Relaxed point defects in Al2ZnGeN4 (Pmn21)

Each is one defect in a periodic cell, named by the atoms that it adds and removes. Nearby atoms may have rearranged, and its site needn't be the most stable one. Unless it was free, the lattice is the bulk crystal's, which may come from another functional.

Al in place of one N atom (Al17Ge8N31Zn8, charge +1, atomic moments summing to 0.5 μB), loosely relaxed in r2SCAN:
64
Lattice="6.3178 5.4027 -5.0973 6.3178 -5.4027 -5.0973 -6.3178 5.4027 -5.0973" pbc="T T T"
N 6.22 4.36 -13.202
Al 4.667 3.553 -12.694
Al 7.856 3.589 -12.717
Zn 3.186 6.319 -12.734
Al 1.54 1.889 -11.207
N 1.665 3.713 -11.018
N 6.28 1.061 -10.835
N 4.585 3.545 -10.822
N 7.984 3.551 -10.838
N 1.651 8.977 -10.831
N 9.472 0.896 -10.686
N 3.148 6.306 -10.701
N 2.987 0.953 -10.439
Al 7.886 1.797 -10.172
Zn 0.017 4.491 -10.154
Ge 3.138 4.516 -10.18
Zn 6.29 4.478 -10.228
Al 1.58 7.21 -10.173
Al 4.709 1.82 -10.134
Zn -0.015 9.911 -10.147
Al 1.904 1.585 -8.797
N 3.143 -1.035 -8.26
N 9.495 -1.009 -8.349
N -1.476 1.825 -8.289
N 4.881 1.848 -8.267
N 7.827 1.839 -8.291
N 3.229 4.514 -8.301
N -1.505 7.22 -8.26
N 1.47 7.248 -8.298
N 6.26 -0.82 -8.181
N 6.321 4.484 -8.18
N 0.023 4.543 -8.107
Al 7.868 -1.615 -7.786
Ge 0.013 0.789 -7.676
Al 4.744 -1.794 -7.634
Ge 6.355 0.954 -7.607
Al -1.537 3.571 -7.627
Al 4.732 3.603 -7.643
Al 7.89 3.581 -7.614
Al 1.671 3.719 -7.619
Ge 0.001 6.345 -7.606
Zn 3.147 6.391 -7.626
Zn 3.441 0.815 -7.324
N 6.252 -4.4 -5.862
N -1.702 3.611 -5.753
N 4.644 3.553 -5.768
N 4.661 -1.844 -5.748
N -0.01 1.029 -5.738
N 6.318 1.038 -5.734
N 1.67 3.582 -5.711
N 3.178 0.851 -5.382
Al 4.747 -3.602 -5.072
Ge 3.158 -1.002 -5.051
Al -1.602 1.827 -5.144
Al 1.562 1.81 -5.09
Zn -0.03 4.535 -5.119
Ge 3.19 4.499 -5.105
Al 4.777 1.831 -5.039
Ge -3.196 4.465 -5.043
N -1.519 1.898 -3.273
N 3.167 -1.102 -3.177
N 1.459 1.861 -3.036
Zn 3.204 0.812 -2.802
Ge -0.16 0.855 -2.641

Al in place of one N atom (Al17Ge8N31Zn8, charge +5, atomic moments summing to 0.5 μB), loosely relaxed in r2SCAN:
64
Lattice="6.3178 5.4027 -5.0973 6.3178 -5.4027 -5.0973 -6.3178 5.4027 -5.0973" pbc="T T T"
N 6.327 4.539 -13.233
Al 4.725 3.631 -12.737
Al 7.879 3.583 -12.723
Al 1.531 1.716 -11.208
N 6.376 0.985 -10.889
N 7.983 3.537 -10.851
N 4.64 3.573 -10.855
N 1.695 3.512 -10.81
N 1.649 9.004 -10.841
N 9.479 0.858 -10.684
N 3.129 6.316 -10.719
N 3.103 0.986 -10.521
Al 4.879 1.802 -10.313
Ge 3.17 4.553 -10.286
Al 7.908 1.789 -10.181
Zn 6.336 4.47 -10.203
Al 1.544 7.235 -10.213
Zn -0.017 9.906 -10.178
Al 2.826 2.273 -9.072
N 3.053 4.079 -8.389
N 3.141 -1.052 -8.281
N 9.475 -0.996 -8.282
N 4.681 1.825 -8.349
N 7.738 1.847 -8.306
N -1.431 1.863 -8.297
N 1.476 7.238 -8.332
N -1.482 7.282 -8.274
N 6.258 4.467 -8.183
N 6.267 -0.863 -8.12
N -0.049 4.556 -8.145
Al 7.868 -1.683 -7.687
Zn 9.439 0.943 -7.671
Ge -0.003 6.364 -7.66
Al 4.733 -1.84 -7.621
Ge 6.285 0.924 -7.624
Al -1.596 3.616 -7.609
Al 4.739 3.575 -7.584
Al 7.854 3.594 -7.62
Zn 3.109 6.443 -7.583
Ge -0.104 0.861 -7.54
Al 1.477 3.93 -7.403
Zn 3.33 0.605 -7.323
N 6.232 -4.436 -5.844
N 6.284 1.03 -5.766
N 4.64 -1.858 -5.745
N -0.005 1.052 -5.702
N 4.624 3.55 -5.737
N -1.711 3.619 -5.739
N 1.653 3.555 -5.639
N 3.14 0.851 -5.431
Al 4.751 -3.61 -5.095
Zn 6.299 -0.92 -5.09
Al 4.747 1.818 -5.056
Al -1.633 1.857 -5.123
Ge 3.144 -1.011 -5.042
Al 1.566 1.799 -4.991
Ge -3.202 4.486 -5.049
Zn -0.06 4.506 -5.038
Ge 3.182 4.484 -5.046
N -1.568 1.829 -3.258
N 3.129 -1.081 -3.177
N 1.446 1.821 -3.003
Zn 3.256 0.824 -2.763
Ge -0.188 0.827 -2.617

Al in place of one N atom (Al17Ge8N31Zn8, charge -1, atomic moments summing to 0.5 μB), loosely relaxed in r2SCAN:
64
Lattice="6.3178 5.4027 -5.0973 6.3178 -5.4027 -5.0973 -6.3178 5.4027 -5.0973" pbc="T T T"
N 6.318 4.543 -13.213
Al 4.721 3.671 -12.712
Al 7.916 3.671 -12.716
N 1.748 3.468 -10.986
N 1.659 8.964 -10.867
N 6.317 1.123 -10.784
N 4.638 3.586 -10.841
N 7.992 3.586 -10.844
N 9.461 0.848 -10.709
N 3.173 0.853 -10.712
N 3.124 6.238 -10.656
Al 1.593 1.778 -10.209
Al 4.714 1.825 -10.199
Al 7.92 1.824 -10.201
Ge 3.114 4.431 -10.175
Zn 6.316 4.486 -10.188
Al 1.556 7.203 -10.183
Zn 0.002 9.881 -10.158
Al 0.004 4.473 -8.452
N 3.17 -1.014 -8.319
N 9.466 -1.013 -8.308
N -1.563 1.7 -8.32
N 1.565 1.703 -8.317
N 4.809 1.846 -8.333
N 7.826 1.846 -8.334
N 3.209 4.322 -8.298
N -1.53 7.388 -8.312
N 1.533 7.387 -8.316
N 6.316 -0.898 -8.178
N 6.316 4.513 -8.139
Al 4.721 -1.854 -7.747
Al 7.911 -1.852 -7.739
Ge 6.318 0.939 -7.743
Zn -3.09 6.279 -7.656
Zn 3.094 6.279 -7.655
Zn 3.231 0.839 -7.602
Zn 9.403 0.84 -7.601
Ge 0.002 0.937 -7.641
Al 4.78 3.581 -7.636
Al 7.851 3.581 -7.639
Ge 0.002 6.51 -7.605
Al -1.801 3.369 -7.52
Al 1.793 3.372 -7.499
N 4.55 -1.948 -5.904
N 6.32 1.124 -5.898
N 0.002 1.03 -5.763
N 4.663 3.559 -5.766
N 6.318 -4.396 -5.741
N -1.752 3.472 -5.665
Zn 6.297 -0.92 -5.551
N 3.197 0.832 -5.558
N 1.761 3.464 -5.645
Zn 0.007 4.488 -5.369
Al 4.723 -3.628 -5.115
Ge 3.201 -0.976 -5.082
Al -1.598 1.72 -5.055
Al 4.765 1.796 -5.082
Ge -3.195 4.474 -5.074
Ge 3.201 4.47 -5.064
Al 1.602 1.715 -5.047
N 3.103 -1.08 -3.204
N -1.485 1.767 -3.206
N 1.487 1.767 -3.198
Ge 0 0.896 -2.515

Al in place of one N atom (Al17Ge8N31Zn8, charge -3, atomic moments summing to 0.7 μB), loosely relaxed in r2SCAN:
64
Lattice="6.3178 5.4027 -5.0973 6.3178 -5.4027 -5.0973 -6.3178 5.4027 -5.0973" pbc="T T T"
N 6.317 4.458 -13.451
Al 4.781 3.615 -12.757
Al 7.853 3.615 -12.757
Zn 3.27 6.354 -12.708
N 4.555 3.413 -10.898
N 8.08 3.413 -10.898
N 1.671 3.662 -10.852
N 6.318 0.997 -10.818
N 1.69 8.929 -10.842
N 3.117 0.876 -10.712
N 9.518 0.875 -10.712
N 3.019 6.292 -10.675
Al 1.55 1.858 -10.342
Al 4.688 1.722 -10.185
Al 7.947 1.722 -10.185
Zn 0 4.532 -10.171
Ge 3.204 4.5 -10.185
Al 1.517 7.212 -10.159
Zn 6.318 4.053 -10.012
N -1.506 1.91 -8.485
N 1.504 1.91 -8.485
N 3.1 -0.958 -8.293
N 9.534 -0.958 -8.293
N 4.789 1.777 -8.314
N 7.845 1.777 -8.314
N 3.18 4.367 -8.31
N -1.457 7.233 -8.291
N 1.456 7.233 -8.291
N 6.317 -0.859 -8.139
N -0.001 4.528 -8.114
N 6.317 4.259 -7.992
Ge -0.001 0.935 -7.792
Al -1.585 3.579 -7.66
Al 1.584 3.579 -7.66
Al 4.693 -1.697 -7.609
Al 7.941 -1.697 -7.609
Ge 6.317 0.943 -7.649
Zn 3.047 0.952 -7.611
Al 4.71 3.525 -7.612
Al 7.925 3.525 -7.612
Zn -3.127 6.292 -7.628
Ge -0.001 6.322 -7.596
Zn 3.126 6.291 -7.629
N 6.317 -4.328 -5.924
N 4.646 -1.74 -5.754
N 6.317 1.053 -5.78
N -1.764 3.655 -5.776
N 1.763 3.655 -5.775
N 4.628 3.527 -5.745
Al -0.001 0.746 -5.572
N 3.299 0.889 -5.578
Zn 6.317 4.562 -5.278
Al 4.766 -3.545 -5.245
Ge 3.113 -0.902 -5.088
Al 4.8 1.809 -5.061
Zn 0 4.374 -5.098
Ge -3.23 4.524 -5.068
Ge 3.229 4.524 -5.068
Al -1.82 1.943 -4.981
Al 1.819 1.943 -4.982
N 3.136 -1.035 -3.213
N -1.694 2.004 -3.112
N 1.692 2.003 -3.114
Ge -0.001 0.954 -2.871

Ge in place of one N atom (Al16Ge9N31Zn8, charge +1, atomic moments summing to 1.3 μB), loosely relaxed in r2SCAN:
64
Lattice="6.3178 5.4027 -5.0973 6.3178 -5.4027 -5.0973 -6.3178 5.4027 -5.0973" pbc="T T T"
N 6.318 4.544 -13.231
Al 4.723 3.675 -12.729
Al 7.912 3.675 -12.729
N 1.722 3.518 -10.916
N 4.645 3.59 -10.854
N 7.99 3.59 -10.854
N 1.673 8.982 -10.868
N 6.318 1.095 -10.799
N 3.176 0.876 -10.702
N 9.459 0.876 -10.702
N 3.139 6.272 -10.666
Al 1.594 1.78 -10.207
Al 4.72 1.837 -10.188
Al 7.915 1.837 -10.188
Ge 3.155 4.468 -10.188
Zn 6.318 4.511 -10.195
Al 1.578 7.234 -10.184
Zn 0 9.912 -10.175
Ge 0 4.471 -8.371
N 3.175 -1.012 -8.319
N 9.46 -1.012 -8.319
N -1.544 1.726 -8.317
N 1.544 1.726 -8.317
N 4.819 1.869 -8.312
N 7.815 1.869 -8.312
N 3.212 4.366 -8.311
N -1.529 7.366 -8.311
N 1.529 7.366 -8.311
N 6.318 -0.872 -8.124
N 6.318 4.549 -8.149
Al 4.716 -1.832 -7.702
Al 7.919 -1.832 -7.702
Ge 6.317 0.969 -7.695
Zn 3.228 0.846 -7.612
Zn 9.407 0.846 -7.612
Ge 0 0.924 -7.631
Al 4.791 3.619 -7.641
Al 7.844 3.62 -7.641
Zn -3.124 6.313 -7.644
Zn 3.124 6.313 -7.644
Ge 0 6.583 -7.587
Al -1.89 3.35 -7.538
Al 1.89 3.35 -7.538
N 4.595 -1.884 -5.819
N 0 1.047 -5.763
N 6.318 1.086 -5.809
N 4.645 3.58 -5.771
N 6.318 -4.366 -5.75
N -1.703 3.527 -5.71
N 1.703 3.527 -5.71
Zn 6.318 -0.912 -5.605
N 3.178 0.869 -5.569
Zn 0 4.518 -5.166
Al 4.723 -3.622 -5.11
Ge 3.163 -0.935 -5.09
Al -1.584 1.761 -5.06
Al 1.584 1.762 -5.06
Al 4.739 1.831 -5.087
Ge -3.179 4.496 -5.078
Ge 3.178 4.496 -5.079
N 3.105 -1.036 -3.214
N -1.486 1.813 -3.202
N 1.486 1.813 -3.202
Ge 0 0.93 -2.523

Ge in place of one N atom (Al16Ge9N31Zn8, charge +3, atomic moments summing to 1.4 μB), loosely relaxed in r2SCAN:
64
Lattice="6.3178 5.4027 -5.0973 6.3178 -5.4027 -5.0973 -6.3178 5.4027 -5.0973" pbc="T T T"
N 6.286 4.453 -13.231
Al 4.698 3.588 -12.712
Al 7.883 3.573 -12.713
Zn 3.161 6.328 -12.738
Al 1.548 1.85 -11.197
N 1.662 3.667 -10.971
N 6.276 1.049 -10.843
N 7.98 3.545 -10.844
N 4.611 3.558 -10.84
N 1.654 8.976 -10.833
N 9.469 0.883 -10.697
N 3.152 6.298 -10.706
N 2.984 0.965 -10.377
Al 7.884 1.791 -10.182
Zn -0.001 4.504 -10.184
Ge 3.145 4.507 -10.213
Zn 6.31 4.461 -10.208
Al 1.577 7.206 -10.18
Al 4.732 1.835 -10.137
Ge 1.944 1.669 -8.727
N 3.163 -1.075 -8.259
N 9.5 -0.998 -8.334
N -1.455 1.848 -8.306
N 4.858 1.835 -8.263
N 7.821 1.843 -8.301
N 3.178 4.414 -8.324
N 1.472 7.238 -8.299
N -1.488 7.26 -8.284
N 6.274 -0.835 -8.167
N 6.307 4.476 -8.181
N -0.011 4.558 -8.129
Al 7.879 -1.627 -7.753
Al 4.766 -1.831 -7.63
Ge -0.103 0.81 -7.597
Ge 6.359 0.945 -7.61
Al -1.563 3.603 -7.621
Al 4.733 3.59 -7.632
Al 7.885 3.585 -7.617
Ge -0.014 6.368 -7.612
Zn 3.148 6.367 -7.636
Al 1.598 3.902 -7.533
Zn 3.506 0.681 -7.35
N 6.255 -4.405 -5.855
N -1.704 3.615 -5.751
N 4.643 3.561 -5.765
N 4.657 -1.849 -5.75
N 0 1.044 -5.742
N 6.32 1.035 -5.746
N 1.668 3.571 -5.713
N 3.17 0.851 -5.42
Al 4.741 -3.606 -5.102
Ge 3.152 -1.011 -5.06
Al -1.616 1.836 -5.131
Al 1.572 1.813 -5.06
Al 4.78 1.836 -5.069
Zn -0.045 4.537 -5.089
Ge 3.198 4.498 -5.091
Zn 6.309 4.508 -5.092
Ge -3.201 4.45 -5.031
N -1.522 1.857 -3.268
N 3.156 -1.087 -3.185
N 1.464 1.852 -3.033
Zn 3.218 0.834 -2.889
Ge -0.153 0.838 -2.63

Ge in place of one N atom (Al16Ge9N31Zn8, charge +5), loosely relaxed in r2SCAN:
64
Lattice="6.3178 5.4027 -5.0973 6.3178 -5.4027 -5.0973 -6.3178 5.4027 -5.0973" pbc="T T T"
N 6.338 4.542 -13.247
Al 4.728 3.635 -12.74
Al 7.884 3.588 -12.722
Al 1.547 1.776 -11.212
N 6.33 1.017 -10.872
N 7.981 3.541 -10.852
N 1.651 3.581 -10.906
N 4.649 3.588 -10.873
N 1.653 8.994 -10.835
N 9.474 0.868 -10.694
N 3.135 6.288 -10.7
N 3.089 1.006 -10.49
Al 4.82 1.844 -10.258
Ge 3.151 4.497 -10.292
Al 7.89 1.792 -10.184
Zn 6.331 4.475 -10.207
Al 1.56 7.219 -10.202
Ge 2.55 2.031 -8.799
N 3.052 4.019 -8.424
N 3.161 -1.074 -8.28
N 9.489 -0.984 -8.304
N 4.722 1.807 -8.319
N 7.754 1.843 -8.304
N -1.427 1.87 -8.306
N 1.472 7.237 -8.319
N -1.483 7.298 -8.289
N 6.268 4.464 -8.186
N 6.266 -0.86 -8.147
N -0.053 4.575 -8.144
Al 7.872 -1.665 -7.733
Al 4.758 -1.858 -7.631
Ge 6.315 0.91 -7.612
Zn 9.449 0.938 -7.649
Al -1.588 3.619 -7.607
Al 4.742 3.565 -7.609
Al 7.858 3.589 -7.613
Ge -0.025 6.385 -7.641
Zn 3.119 6.485 -7.578
Ge -0.127 0.848 -7.546
Al 1.49 4.001 -7.406
Zn 3.459 0.525 -7.257
N 6.256 -4.42 -5.846
N 4.641 -1.853 -5.752
N 6.294 1.035 -5.761
N 4.632 3.563 -5.759
N 0.002 1.062 -5.724
N -1.712 3.613 -5.741
N 1.657 3.573 -5.655
N 3.152 0.852 -5.401
Al 4.759 -3.607 -5.104
Zn 6.298 -0.908 -5.093
Al -1.635 1.841 -5.125
Al 4.766 1.839 -5.064
Zn -0.072 4.53 -5.055
Ge 3.196 4.492 -5.06
Zn 6.311 4.514 -5.095
Ge 3.142 -1.025 -5.03
Al 1.567 1.814 -5.018
Ge -3.2 4.477 -5.047
N -1.55 1.815 -3.261
N 3.132 -1.085 -3.169
N 1.454 1.83 -3.025
Zn 3.241 0.84 -2.856
Ge -0.164 0.823 -2.616

Ge in place of one N atom (Al16Ge9N31Zn8, charge -1), loosely relaxed in r2SCAN:
64
Lattice="6.3178 5.4027 -5.0973 6.3178 -5.4027 -5.0973 -6.3178 5.4027 -5.0973" pbc="T T T"
N 6.317 4.549 -13.22
Al 4.724 3.664 -12.726
Al 7.911 3.665 -12.726
N 1.742 3.479 -10.968
N 4.647 3.572 -10.854
N 7.988 3.573 -10.855
N 1.653 8.955 -10.864
N 6.318 1.097 -10.804
N 3.172 0.848 -10.712
N 9.463 0.848 -10.713
N 3.127 6.236 -10.662
Al 1.596 1.778 -10.207
Al 4.72 1.813 -10.2
Al 7.915 1.813 -10.2
Ge 3.134 4.43 -10.181
Zn 6.318 4.489 -10.192
Al 1.559 7.195 -10.184
Zn 0 9.888 -10.164
N 3.17 -1.022 -8.318
N 9.465 -1.022 -8.317
N -1.563 1.722 -8.317
N 1.562 1.722 -8.317
N 4.821 1.834 -8.328
N 7.813 1.834 -8.328
N 3.267 4.328 -8.313
Ge 0 4.453 -8.333
N -1.522 7.37 -8.315
N 1.521 7.37 -8.315
N 6.318 -0.905 -8.188
N 6.317 4.518 -8.141
Al 4.724 -1.849 -7.723
Al 7.911 -1.849 -7.723
Ge 6.317 0.919 -7.719
Zn -3.105 6.273 -7.665
Zn 3.104 6.272 -7.666
Zn 3.218 0.844 -7.61
Zn 9.417 0.844 -7.61
Ge -0.001 0.948 -7.644
Al -1.819 3.429 -7.562
Al 1.818 3.429 -7.562
Al 4.799 3.575 -7.639
Al 7.836 3.575 -7.639
Ge 0 6.503 -7.611
N 4.575 -1.923 -5.871
N 6.317 1.084 -5.865
N 0 1.032 -5.765
N 4.664 3.553 -5.767
N 6.318 -4.389 -5.747
N -1.753 3.477 -5.688
N 1.752 3.477 -5.689
N 3.19 0.834 -5.564
Zn 6.318 -0.931 -5.456
Zn 0 4.473 -5.29
Al 4.721 -3.625 -5.11
Ge 3.183 -0.972 -5.083
Al -1.599 1.734 -5.066
Al 1.599 1.734 -5.066
Al 4.758 1.793 -5.087
Ge -3.193 4.464 -5.077
Ge 3.192 4.464 -5.077
N 3.05 -1.074 -3.216
N -1.486 1.781 -3.209
N 1.485 1.781 -3.209
Ge 0 0.903 -2.525

Ge in place of one N atom (Al16Ge9N31Zn8, charge -3), loosely relaxed in r2SCAN:
64
Lattice="6.3178 5.4027 -5.0973 6.3178 -5.4027 -5.0973 -6.3178 5.4027 -5.0973" pbc="T T T"
N 6.317 4.564 -13.234
Al 4.744 3.598 -12.743
Al 7.891 3.598 -12.743
Zn 3.142 6.258 -12.726
N 1.728 3.475 -10.92
N 4.636 3.528 -10.857
N 7.999 3.528 -10.857
N 1.646 9.001 -10.892
N 3.181 0.837 -10.714
N 9.456 0.837 -10.714
N 3.155 6.201 -10.714
Al 1.553 7.179 -10.334
Al 1.599 1.767 -10.212
Al 4.748 1.77 -10.153
Al 7.889 1.77 -10.15
Ge 3.142 4.418 -10.182
Zn 6.318 4.445 -10.23
Zn 0 9.881 -10.167
N 6.319 0.84 -10.03
N -1.646 7.406 -8.529
N 1.643 7.405 -8.527
N 3.171 -1.017 -8.3
N 9.463 -1.016 -8.3
N -1.522 1.77 -8.33
N 1.521 1.77 -8.33
N 4.715 1.896 -8.262
N 7.921 1.897 -8.26
N 3.248 4.36 -8.319
N 6.317 4.522 -8.173
Ge 0 4.717 -8.195
N 6.317 -1.035 -8.086
Ge 6.318 0.889 -7.995
Al 4.722 -1.869 -7.681
Al 7.913 -1.869 -7.681
Zn -3.046 6.282 -7.685
Zn 3.045 6.281 -7.685
Zn 3.174 0.855 -7.63
Ge -0.001 0.951 -7.647
Al -1.775 3.481 -7.579
Al 1.775 3.481 -7.579
Al 4.779 3.609 -7.646
Al 7.856 3.61 -7.646
Ge -0.002 6.878 -7.559
N 6.317 1.072 -6.02
N 6.318 -4.388 -5.76
N 4.589 -1.928 -5.824
N 0 1.016 -5.761
N 4.671 3.598 -5.795
N -1.783 3.426 -5.698
N 1.782 3.426 -5.699
N 3.162 0.797 -5.619
Zn 6.317 -0.862 -5.38
Zn 0 4.338 -5.255
Al 4.763 1.776 -5.238
Al 4.719 -3.636 -5.115
Ge 3.176 -0.985 -5.085
Al -1.617 1.705 -5.061
Al 1.617 1.705 -5.061
Ge -3.189 4.446 -5.066
Ge 3.189 4.446 -5.066
N 3.069 -1.043 -3.222
N -1.5 1.763 -3.204
N 1.499 1.763 -3.204
Ge 0 0.902 -2.537

Ge in place of one N atom (Al16Ge9N31Zn8, charge +2, atomic moments summing to 0.7 μB), loosely relaxed in r2SCAN:
64
Lattice="6.3178 5.4027 -5.0973 6.3178 -5.4027 -5.0973 -6.3178 5.4027 -5.0973" pbc="T T T"
N 6.244 4.381 -13.217
Al 4.675 3.559 -12.704
Al 7.866 3.567 -12.717
Zn 3.18 6.324 -12.742
Al 1.545 1.87 -11.155
N 1.664 3.696 -10.99
N 6.267 1.058 -10.838
N 4.595 3.549 -10.83
N 7.98 3.545 -10.844
N 1.653 8.976 -10.832
N 9.468 0.893 -10.687
N 3.151 6.308 -10.711
N 2.977 0.956 -10.367
Al 7.88 1.793 -10.178
Zn 0.005 4.506 -10.175
Ge 3.147 4.52 -10.193
Zn 6.299 4.465 -10.215
Al 1.577 7.207 -10.179
Zn -0.013 9.907 -10.17
Al 4.709 1.83 -10.124
Ge 1.851 1.711 -8.674
N 3.158 -1.086 -8.256
N 9.495 -1.005 -8.344
N -1.441 1.825 -8.296
N 4.855 1.843 -8.254
N 7.822 1.841 -8.297
N 3.232 4.509 -8.31
N -1.508 7.232 -8.283
N 1.466 7.236 -8.302
N 6.271 -0.826 -8.178
N 6.325 4.48 -8.179
N 0.01 4.556 -8.123
Al 7.875 -1.624 -7.758
Al 4.767 -1.824 -7.634
Ge -0.034 0.76 -7.636
Ge 6.355 0.952 -7.61
Al -1.539 3.582 -7.626
Al 4.736 3.607 -7.638
Al 7.895 3.582 -7.616
Al 1.657 3.863 -7.594
Ge -0.016 6.36 -7.611
Zn 3.16 6.401 -7.631
Zn 3.479 0.691 -7.376
N 6.25 -4.404 -5.857
N -1.703 3.615 -5.754
N 4.642 3.559 -5.768
N 4.662 -1.849 -5.75
N -0.003 1.029 -5.745
N 6.317 1.039 -5.743
N 1.674 3.576 -5.734
N 3.165 0.849 -5.432
Al 4.744 -3.606 -5.085
Ge 3.154 -1.009 -5.064
Al -1.605 1.831 -5.143
Al 1.563 1.814 -5.079
Al 4.77 1.832 -5.068
Zn -0.035 4.535 -5.109
Ge 3.193 4.499 -5.099
Ge -3.202 4.454 -5.029
N -1.502 1.878 -3.277
N 3.17 -1.1 -3.188
N 1.467 1.856 -3.03
Zn 3.2 0.82 -2.865
Ge -0.144 0.846 -2.633

Ge in place of one N atom (Al16Ge9N31Zn8, charge +4, atomic moments summing to 0.7 μB), loosely relaxed in r2SCAN:
64
Lattice="6.3178 5.4027 -5.0973 6.3178 -5.4027 -5.0973 -6.3178 5.4027 -5.0973" pbc="T T T"
N 6.294 4.469 -13.234
Al 4.702 3.609 -12.709
Al 7.872 3.573 -12.716
Al 1.573 1.79 -11.292
N 1.661 3.59 -10.899
N 6.284 1.037 -10.845
N 7.973 3.541 -10.848
N 4.614 3.566 -10.837
N 1.65 8.974 -10.834
N 9.475 0.885 -10.68
N 3.139 6.291 -10.715
N 3.01 0.954 -10.43
Al 4.748 1.838 -10.177
Al 7.883 1.789 -10.185
Ge 3.153 4.511 -10.204
Zn 6.313 4.463 -10.206
Al 1.568 7.204 -10.185
Zn -0.008 9.909 -10.184
Ge 2.104 1.777 -8.837
N 3.148 -1.05 -8.266
N 9.488 -0.989 -8.31
N -1.411 1.85 -8.306
N 4.763 1.831 -8.273
N 7.782 1.846 -8.304
N 3.174 4.43 -8.313
N 1.469 7.24 -8.305
N -1.489 7.275 -8.28
N 6.265 -0.837 -8.15
N 6.296 4.468 -8.177
N -0.01 4.561 -8.133
Al 7.871 -1.628 -7.732
Al 4.757 -1.845 -7.632
Ge -0.06 0.815 -7.583
Ge 6.331 0.943 -7.608
Zn 9.477 0.94 -7.648
Al -1.554 3.6 -7.617
Al 4.719 3.605 -7.617
Al 7.876 3.586 -7.614
Ge -0.018 6.375 -7.617
Zn 3.135 6.386 -7.618
Al 1.597 3.967 -7.492
Zn 3.529 0.61 -7.303
N 6.277 -4.405 -5.846
N 4.651 -1.85 -5.755
N 4.637 3.567 -5.754
N 0.003 1.041 -5.73
N 6.303 1.032 -5.749
N -1.702 3.607 -5.746
N 1.67 3.573 -5.7
N 3.157 0.851 -5.422
Al 4.755 -3.607 -5.1
Ge 3.142 -1.029 -5.054
Zn 6.304 -0.902 -5.086
Al -1.622 1.826 -5.138
Al 4.776 1.848 -5.06
Zn -0.05 4.53 -5.077
Ge 3.196 4.501 -5.069
Al 1.562 1.82 -5.047
Ge -3.202 4.44 -5.047
N -1.536 1.85 -3.269
N 3.156 -1.101 -3.183
N 1.462 1.845 -3.043
Zn 3.242 0.818 -2.921
Ge -0.173 0.828 -2.632

Ge in place of one N atom (Al16Ge9N31Zn8, charge -2, atomic moments summing to 0.6 μB), loosely relaxed in r2SCAN:
64
Lattice="6.3178 5.4027 -5.0973 6.3178 -5.4027 -5.0973 -6.3178 5.4027 -5.0973" pbc="T T T"
N 6.318 4.571 -13.245
Al 4.755 3.616 -12.728
Al 7.88 3.616 -12.728
N 1.727 3.476 -10.953
N 1.65 8.962 -10.883
N 4.639 3.544 -10.85
N 7.997 3.544 -10.85
N 3.165 0.837 -10.705
N 9.47 0.837 -10.705
N 3.147 6.213 -10.701
N 6.318 1.005 -10.641
Al 1.592 1.773 -10.21
Al 4.726 1.786 -10.175
Al 7.91 1.786 -10.175
Ge 3.135 4.42 -10.187
Zn 6.318 4.46 -10.215
Al 1.578 7.181 -10.234
Zn 0 9.877 -10.176
N -1.657 7.373 -8.414
N 1.655 7.373 -8.413
N 3.158 -1.015 -8.303
N 9.477 -1.015 -8.303
N -1.543 1.765 -8.324
N 1.542 1.765 -8.323
N 4.808 1.834 -8.304
N 7.827 1.834 -8.304
N 3.264 4.323 -8.32
N 6.318 -0.934 -8.16
N 6.317 4.514 -8.158
Ge -0.001 4.659 -8.238
Al 4.719 -1.852 -7.712
Al 7.916 -1.852 -7.712
Ge 6.317 0.9 -7.742
Ge -0.001 0.957 -7.654
Zn -3.109 6.255 -7.667
Zn 3.108 6.255 -7.667
Zn 3.192 0.852 -7.627
Zn 9.443 0.852 -7.627
Al -1.783 3.472 -7.568
Al 1.783 3.472 -7.568
Al 4.795 3.575 -7.648
Al 7.84 3.575 -7.648
Ge 0 6.787 -7.528
N 4.591 -1.926 -5.856
N 6.317 1.077 -5.887
N 6.318 -4.394 -5.756
N 0 1.019 -5.769
N 4.667 3.559 -5.786
N -1.765 3.456 -5.687
N 1.765 3.456 -5.688
N 3.171 0.81 -5.604
Zn 6.317 -0.926 -5.377
Zn 0 4.436 -5.279
Al 4.725 -3.629 -5.113
Ge 3.182 -0.982 -5.089
Al -1.606 1.719 -5.069
Al 1.605 1.719 -5.069
Al 4.739 1.779 -5.137
Ge -3.197 4.448 -5.065
Ge 3.196 4.448 -5.065
N 3.053 -1.08 -3.223
N -1.483 1.778 -3.211
N 1.482 1.778 -3.211
Ge 0 0.9 -2.534
